Relaxed structures: R-3m RbTmS2(0001) on I-42d AgAlSe2(101)

8 cells of RbTmS2(0001) on 3 of AgAlSe2(101), with [1-100] along [11-1]; the film is strained by +3.6% and −2.2% in the plane and −0.7% along its normal. The learned potential PET-MAD placed the film on the substrate, for up to three pairs of terminations. DFT then relaxed up to 6 Å on each side of the interface, with the rest of the substrate held and the rest of the film rigid, and the same atoms of each slab alone.

The interface (24 Ag, 24 Al, 24 Rb, 48 S, 48 Se and 24 Tm atoms), relaxed in r2SCAN+rVV10:
192
Lattice="-2.9881 6.2045 0 -14.9403 -6.2045 0 0 0 57.6" pbc="T T F"
Se -11.072 -3.287 6.544
Se -8.084 2.917 6.544
Se -2.108 2.917 6.544
Ag -15.181 -4.767 7.14
Ag -12.193 1.438 7.14
Ag -6.217 1.438 7.14
Ag -15.274 -2.007 7.917
Ag -9.298 -2.007 7.917
Ag -6.31 4.197 7.917
Se -16.297 0.427 8.404
Se -10.321 0.427 8.404
Se -4.345 0.427 8.404
Al -11.871 -3.825 8.688
Al -8.883 2.38 8.688
Al -2.907 2.38 8.688
Se -13.204 -1.959 9.467
Se -7.228 -1.959 9.467
Se -4.24 4.245 9.467
Al -11.952 -0.018 10.111
Al -5.976 -0.018 10.111
Al -2.987 6.187 10.111
Se -13.454 1.778 10.566
Se -7.478 1.777 10.566
Se -1.502 1.778 10.566
Ag -14.94 -2.43 11.412
Ag -8.964 -2.43 11.412
Ag -5.976 3.775 11.412
Se -16.652 -0.519 12.067
Se -10.676 -0.519 12.067
Se -4.7 -0.519 12.067
Ag -11.952 -4.812 12.721
Ag -8.964 1.392 12.721
Ag -2.988 1.392 12.721
Se -13.446 -2.797 13.567
Se -7.47 -2.797 13.567
Se -4.482 3.408 13.567
Al -11.952 -0.991 14.031
Al -5.976 -0.991 14.031
Al -2.988 5.214 14.031
Se -13.228 0.92 14.685
Se -7.252 0.92 14.685
Se -1.276 0.92 14.685
Al -14.94 -3.373 15.34
Al -8.964 -3.373 15.34
Al -5.976 2.831 15.34
Se -16.434 -1.567 15.804
Se -10.458 -1.567 15.804
Se -4.482 -1.567 15.804
Ag -14.94 0.448 16.65
Ag -8.964 0.448 16.65
Ag -2.988 0.448 16.65
Se -13.664 -3.845 17.304
Se -10.676 2.359 17.304
Se -4.7 2.359 17.304
Ag -11.952 -1.934 17.959
Ag -5.976 -1.934 17.959
Ag -2.988 4.27 17.959
Se -13.446 0.081 18.804
Se -7.47 0.082 18.804
Se -1.494 0.081 18.804
Al -14.94 -4.317 19.268
Al -11.952 1.887 19.268
Al -5.976 1.887 19.268
Se -16.216 -2.406 19.923
Se -10.24 -2.406 19.923
Se -7.252 3.798 19.923
Al -14.94 -0.495 20.578
Al -8.964 -0.495 20.578
Al -2.988 -0.495 20.578
Se -13.446 -4.894 21.041
Se -10.458 1.311 21.041
Se -4.482 1.311 21.041
Ag -11.93 -2.928 22.013
Ag -2.968 3.278 22.04
Ag -8.943 3.264 22.092
Se -13.591 -0.89 22.499
Se -7.662 -0.909 22.536
Se -4.677 5.278 22.52
Ag -14.638 -5.523 23.313
Ag -5.708 0.766 23.314
Ag -11.613 0.791 23.352
Se -16.172 -3.42 23.939
Se -10.221 -3.372 23.944
Se -7.224 2.833 24.04
Al -14.87 -1.435 24.44
Al -5.898 4.807 24.542
Al -8.873 -1.416 24.557
Al -9.45 2.505 24.824
Al -3.428 2.513 24.778
Al -12.308 -3.804 24.917
Se -16.172 0.287 25.436
Se -4.221 0.38 25.431
Se -10.187 0.334 25.49
Se -13.338 -2.11 26.091
Se -4.247 4.226 26.112
Se -7.369 -2.086 26.218
Rb -15.709 -2.455 28.767
Rb -11.875 -0.788 28.829
Rb -8.174 0.593 28.783
Rb -4.469 2.058 28.826
S -13.361 -2.723 30.904
S -9.611 -1.189 30.941
S -16.714 -0.421 30.936
S -2.151 1.903 30.923
S -9.242 2.665 30.933
S -5.509 4.213 30.929
S -5.895 0.342 30.96
S -12.98 1.146 30.963
Tm -14.743 -4.572 32.323
Tm -11.025 -3.018 32.337
Tm -7.276 -1.491 32.35
Tm -3.53 0.061 32.344
Tm -14.393 -0.666 32.357
Tm -10.648 0.884 32.377
Tm -6.916 2.427 32.365
Tm -3.183 3.981 32.352
S -12.421 -4.81 33.807
S -8.683 -3.268 33.82
S -15.766 -2.508 33.806
S -4.939 -1.723 33.816
S -12.035 -0.955 33.816
S -1.202 -0.164 33.804
S -8.294 0.589 33.821
S -4.555 2.14 33.81
Rb -13.465 -2.771 36.145
Rb -9.73 -1.22 36.145
Rb -16.826 -0.444 36.145
Rb -5.995 0.332 36.145
Rb -13.091 1.107 36.145
Rb -2.26 1.883 36.145
Rb -9.356 2.658 36.145
Rb -5.621 4.209 36.145
S -14.818 -4.577 38.478
S -11.083 -3.026 38.478
S -7.348 -1.475 38.478
S -14.445 -0.7 38.478
S -3.613 0.076 38.478
S -10.71 0.851 38.478
S -6.975 2.403 38.478
S -3.239 3.954 38.478
Tm -12.469 -4.839 39.922
Tm -8.734 -3.288 39.922
Tm -15.831 -2.512 39.922
Tm -4.999 -1.737 39.922
Tm -12.096 -0.961 39.922
Tm -1.264 -0.185 39.922
Tm -8.361 0.59 39.922
Tm -4.625 2.141 39.922
S -13.481 -2.774 41.366
S -9.745 -1.222 41.366
S -16.842 -0.447 41.366
S -6.01 0.329 41.366
S -13.107 1.104 41.366
S -2.275 1.88 41.366
S -9.372 2.655 41.366
S -5.637 4.207 41.366
Rb -14.835 -4.58 43.7
Rb -11.099 -3.029 43.7
Rb -7.364 -1.478 43.7
Rb -14.461 -0.703 43.7
Rb -3.629 0.073 43.7
Rb -10.726 0.849 43.7
Rb -6.991 2.4 43.7
Rb -3.256 3.951 43.7
S -12.516 -4.86 46.014
S -8.781 -3.309 46.014
S -15.89 -2.509 46.015
S -5.046 -1.758 46.014
S -12.155 -0.958 46.015
S -1.31 -0.207 46.014
S -8.42 0.593 46.015
S -4.685 2.144 46.015
Tm -13.535 -2.797 47.497
Tm -9.8 -1.246 47.497
Tm -16.909 -0.437 47.531
Tm -6.065 0.305 47.497
Tm -13.174 1.114 47.531
Tm -2.33 1.856 47.497
Tm -9.439 2.665 47.531
Tm -5.704 4.216 47.531
S -14.943 -4.596 48.987
S -11.208 -3.045 48.987
S -7.473 -1.494 48.987
S -14.558 -0.722 49.007
S -3.738 0.057 48.987
S -10.823 0.829 49.007
S -7.088 2.38 49.007
S -3.353 3.931 49.007
Rb -15.975 -2.56 51.066
Rb -12.24 -1.009 51.066
Rb -8.505 0.542 51.066
Rb -4.77 2.094 51.066

The strained slab of R-3m RbTmS2(0001) alone (24 Rb, 48 S and 24 Tm atoms), relaxed in r2SCAN+rVV10:
96
Lattice="-2.9881 6.2045 0 -14.9403 -6.2045 0 0 0 35.84" pbc="T T F"
Rb -15.688 -2.472 6.896
Rb -11.951 -0.92 6.897
Rb -8.22 0.63 6.897
Rb -4.484 2.182 6.897
S -13.375 -2.754 8.906
S -9.639 -1.203 8.907
S -16.735 -0.423 8.917
S -5.905 0.348 8.906
S -12.999 1.128 8.918
S -2.17 1.899 8.906
S -9.264 2.679 8.918
S -5.53 4.231 8.918
Tm -14.756 -4.588 10.345
Tm -11.021 -3.037 10.346
Tm -7.286 -1.486 10.346
Tm -3.551 0.065 10.345
Tm -14.401 -0.669 10.365
Tm -10.666 0.882 10.366
Tm -6.931 2.433 10.366
Tm -3.196 3.985 10.365
S -12.428 -4.82 11.801
S -8.693 -3.268 11.802
S -15.778 -2.513 11.797
S -4.958 -1.717 11.802
S -12.043 -0.962 11.798
S -1.223 -0.166 11.801
S -8.308 0.589 11.798
S -4.572 2.14 11.798
Rb -13.476 -2.77 14.145
Rb -9.741 -1.219 14.145
Rb -16.837 -0.444 14.145
Rb -6.006 0.332 14.145
Rb -13.102 1.107 14.145
Rb -2.271 1.883 14.145
Rb -9.367 2.659 14.145
Rb -5.632 4.21 14.145
S -14.829 -4.577 16.478
S -11.094 -3.026 16.478
S -7.359 -1.475 16.478
S -14.456 -0.699 16.478
S -3.624 0.076 16.478
S -10.721 0.852 16.478
S -6.985 2.403 16.478
S -3.25 3.954 16.478
Tm -12.48 -4.838 17.922
Tm -8.745 -3.287 17.922
Tm -15.842 -2.512 17.922
Tm -5.01 -1.736 17.922
Tm -12.107 -0.961 17.922
Tm -1.275 -0.185 17.922
Tm -8.371 0.59 17.922
Tm -4.636 2.142 17.922
S -13.491 -2.773 19.366
S -9.756 -1.222 19.366
S -16.853 -0.447 19.366
S -6.021 0.329 19.366
S -13.118 1.105 19.366
S -2.286 1.88 19.366
S -9.383 2.656 19.366
S -5.648 4.207 19.366
Rb -14.845 -4.58 21.7
Rb -11.11 -3.029 21.7
Rb -7.375 -1.478 21.7
Rb -14.472 -0.702 21.7
Rb -3.64 0.073 21.7
Rb -10.737 0.849 21.7
Rb -7.002 2.4 21.7
Rb -3.267 3.951 21.7
S -12.527 -4.859 24.014
S -8.792 -3.308 24.014
S -15.901 -2.509 24.015
S -5.056 -1.757 24.014
S -12.166 -0.958 24.015
S -1.321 -0.206 24.014
S -8.431 0.593 24.015
S -4.696 2.144 24.015
Tm -13.546 -2.797 25.497
Tm -9.811 -1.246 25.497
Tm -16.92 -0.437 25.532
Tm -6.076 0.306 25.497
Tm -13.185 1.114 25.532
Tm -2.341 1.857 25.497
Tm -9.45 2.665 25.532
Tm -5.715 4.216 25.532
S -14.954 -4.596 26.987
S -11.219 -3.044 26.987
S -7.484 -1.493 26.987
S -14.569 -0.722 27.007
S -3.749 0.058 26.987
S -10.834 0.829 27.007
S -7.099 2.38 27.007
S -3.364 3.931 27.007
Rb -15.986 -2.56 29.067
Rb -12.251 -1.008 29.067
Rb -8.516 0.543 29.067
Rb -4.781 2.094 29.067

The interface (24 Ag, 24 Al, 24 Rb, 48 S, 48 Se and 24 Tm atoms), relaxed in r2SCAN+rVV10:
192
Lattice="-2.9881 6.2045 0 -14.9403 -6.2045 0 0 0 57.6" pbc="T T F"
Se -16.347 0.529 6.578
Se -10.371 0.529 6.578
Se -4.395 0.529 6.578
Se -13.283 -1.838 7.402
Se -7.307 -1.838 7.402
Se -4.319 4.367 7.402
Al -12.325 -3.951 7.686
Al -9.337 2.254 7.686
Al -3.361 2.254 7.686
Al -11.924 -0.061 8.238
Al -5.948 -0.061 8.238
Al -2.96 6.144 8.238
Se -13.302 1.885 8.825
Se -7.326 1.885 8.825
Se -1.349 1.885 8.825
Ag -14.767 -2.226 9.531
Ag -8.791 -2.226 9.531
Ag -5.803 3.979 9.531
Se -16.661 -0.514 10.257
Se -10.685 -0.514 10.257
Se -4.709 -0.514 10.257
Ag -11.941 -4.8 10.844
Ag -8.952 1.404 10.844
Ag -2.976 1.404 10.844
Se -13.446 -2.797 11.748
Se -7.47 -2.797 11.748
Se -4.482 3.408 11.748
Al -11.952 -0.991 12.211
Al -5.976 -0.991 12.211
Al -2.988 5.214 12.211
Se -13.228 0.92 12.866
Se -7.252 0.92 12.866
Se -1.276 0.92 12.866
Al -14.94 -3.373 13.521
Al -8.964 -3.373 13.521
Al -5.976 2.831 13.521
Se -16.434 -1.567 13.985
Se -10.458 -1.567 13.985
Se -4.482 -1.567 13.985
Ag -14.94 0.448 14.83
Ag -8.964 0.448 14.83
Ag -2.988 0.448 14.83
Se -13.664 -3.845 15.485
Se -10.676 2.359 15.485
Se -4.7 2.359 15.485
Ag -11.952 -1.934 16.14
Ag -5.976 -1.934 16.14
Ag -2.988 4.27 16.14
Se -13.446 0.081 16.985
Se -7.47 0.082 16.985
Se -1.494 0.081 16.985
Al -14.94 -4.317 17.449
Al -11.952 1.887 17.449
Al -5.976 1.887 17.449
Se -16.216 -2.406 18.104
Se -10.24 -2.406 18.104
Se -7.252 3.798 18.104
Al -14.94 -0.495 18.758
Al -8.964 -0.495 18.758
Al -2.988 -0.495 18.758
Se -13.446 -4.894 19.222
Se -10.458 1.311 19.222
Se -4.482 1.311 19.222
Ag -11.952 -2.878 20.068
Ag -8.964 3.326 20.068
Ag -2.988 3.326 20.068
Se -13.664 -0.967 20.722
Se -7.688 -0.967 20.722
Se -4.7 5.237 20.722
Ag -14.924 -5.267 21.393
Ag -11.957 0.933 21.356
Ag -5.923 0.894 21.41
Se -10.484 -3.284 22.236
Se -7.452 2.921 22.204
Se -1.491 2.951 22.253
Al -8.985 -1.486 22.656
Al -14.947 -1.438 22.686
Al -5.952 4.726 22.68
Se -10.279 0.426 23.32
Se -16.208 0.495 23.379
Se -4.18 0.474 23.355
Al -8.935 2.293 23.997
Al -11.907 -3.813 24.111
Al -2.861 2.343 24.151
Se -7.352 -1.968 24.362
Se -13.344 -1.87 24.433
Se -4.335 4.275 24.42
Ag -6.233 0.369 24.884
Ag -12.324 0.584 24.942
Ag -0.308 0.484 24.99
Ag -6.225 3.134 25.525
Ag -15.095 -2.987 25.796
Ag -9.144 -2.867 25.814
Se -8.123 1.662 26.102
Se -11.111 -4.266 26.276
Se -2.105 1.801 26.317
Rb -14.337 -0.355 28.808
Rb -10.611 1.311 28.788
Rb -3.19 4.447 28.785
Rb -6.87 2.993 28.94
S -12.423 -4.392 30.849
S -8.682 -2.816 30.866
S -15.806 -2.067 30.872
S -4.96 -1.234 30.945
S -12.044 -0.502 30.869
S -1.229 0.277 30.894
S -8.317 1.076 30.892
S -4.569 2.622 30.918
Tm -13.433 -2.343 32.289
Tm -9.702 -0.773 32.296
Tm -16.814 0.03 32.31
Tm -5.976 0.795 32.335
Tm -13.084 1.582 32.297
Tm -2.232 2.324 32.315
Tm -9.358 3.148 32.334
Tm -5.604 4.703 32.361
S -11.109 -2.57 33.749
S -14.454 -0.261 33.743
S -14.83 -4.117 33.762
S -7.388 -1.006 33.777
S -3.635 0.552 33.795
S -10.735 1.298 33.758
S -6.997 2.861 33.787
S -3.243 4.407 33.779
Rb -12.531 -4.388 36.106
Rb -8.796 -2.837 36.106
Rb -15.893 -2.061 36.106
Rb -5.061 -1.286 36.106
Rb -12.158 -0.51 36.106
Rb -1.326 0.266 36.106
Rb -8.423 1.041 36.106
Rb -4.687 2.592 36.106
S -13.511 -2.317 38.439
S -9.776 -0.766 38.439
S -16.872 0.01 38.439
S -6.041 0.785 38.439
S -13.137 1.561 38.439
S -2.306 2.337 38.439
S -9.402 3.112 38.439
S -5.667 4.663 38.439
Tm -14.897 -4.129 39.883
Tm -11.162 -2.578 39.883
Tm -7.427 -1.027 39.883
Tm -14.523 -0.251 39.883
Tm -3.692 0.524 39.883
Tm -10.788 1.3 39.883
Tm -7.053 2.851 39.883
Tm -3.318 4.402 39.883
S -12.547 -4.391 41.327
S -8.812 -2.84 41.327
S -15.908 -2.064 41.327
S -5.077 -1.289 41.327
S -12.173 -0.513 41.327
S -1.342 0.263 41.327
S -8.438 1.038 41.327
S -4.703 2.589 41.327
Rb -13.527 -2.32 43.66
Rb -9.792 -0.769 43.66
Rb -16.889 0.007 43.66
Rb -6.057 0.783 43.66
Rb -13.154 1.558 43.66
Rb -2.322 2.334 43.66
Rb -9.419 3.109 43.66
Rb -5.684 4.66 43.66
S -14.944 -4.15 45.975
S -11.209 -2.599 45.975
S -7.473 -1.048 45.975
S -14.583 -0.249 45.976
S -3.738 0.503 45.975
S -10.848 1.303 45.976
S -7.113 2.854 45.976
S -3.377 4.405 45.976
Tm -12.613 -4.381 47.492
Tm -8.878 -2.83 47.492
Tm -15.963 -2.087 47.458
Tm -5.143 -1.279 47.492
Tm -12.228 -0.536 47.458
Tm -1.408 0.272 47.492
Tm -8.493 1.015 47.458
Tm -4.758 2.566 47.458
S -13.636 -2.335 48.948
S -9.901 -0.784 48.948
S -6.166 0.767 48.948
S -2.43 2.318 48.948
S -16.986 -0.013 48.968
S -13.251 1.538 48.968
S -9.516 3.09 48.968
S -5.781 4.641 48.968
Rb -14.668 -0.299 51.027
Rb -10.933 1.252 51.027
Rb -7.198 2.803 51.027
Rb -3.463 4.354 51.027
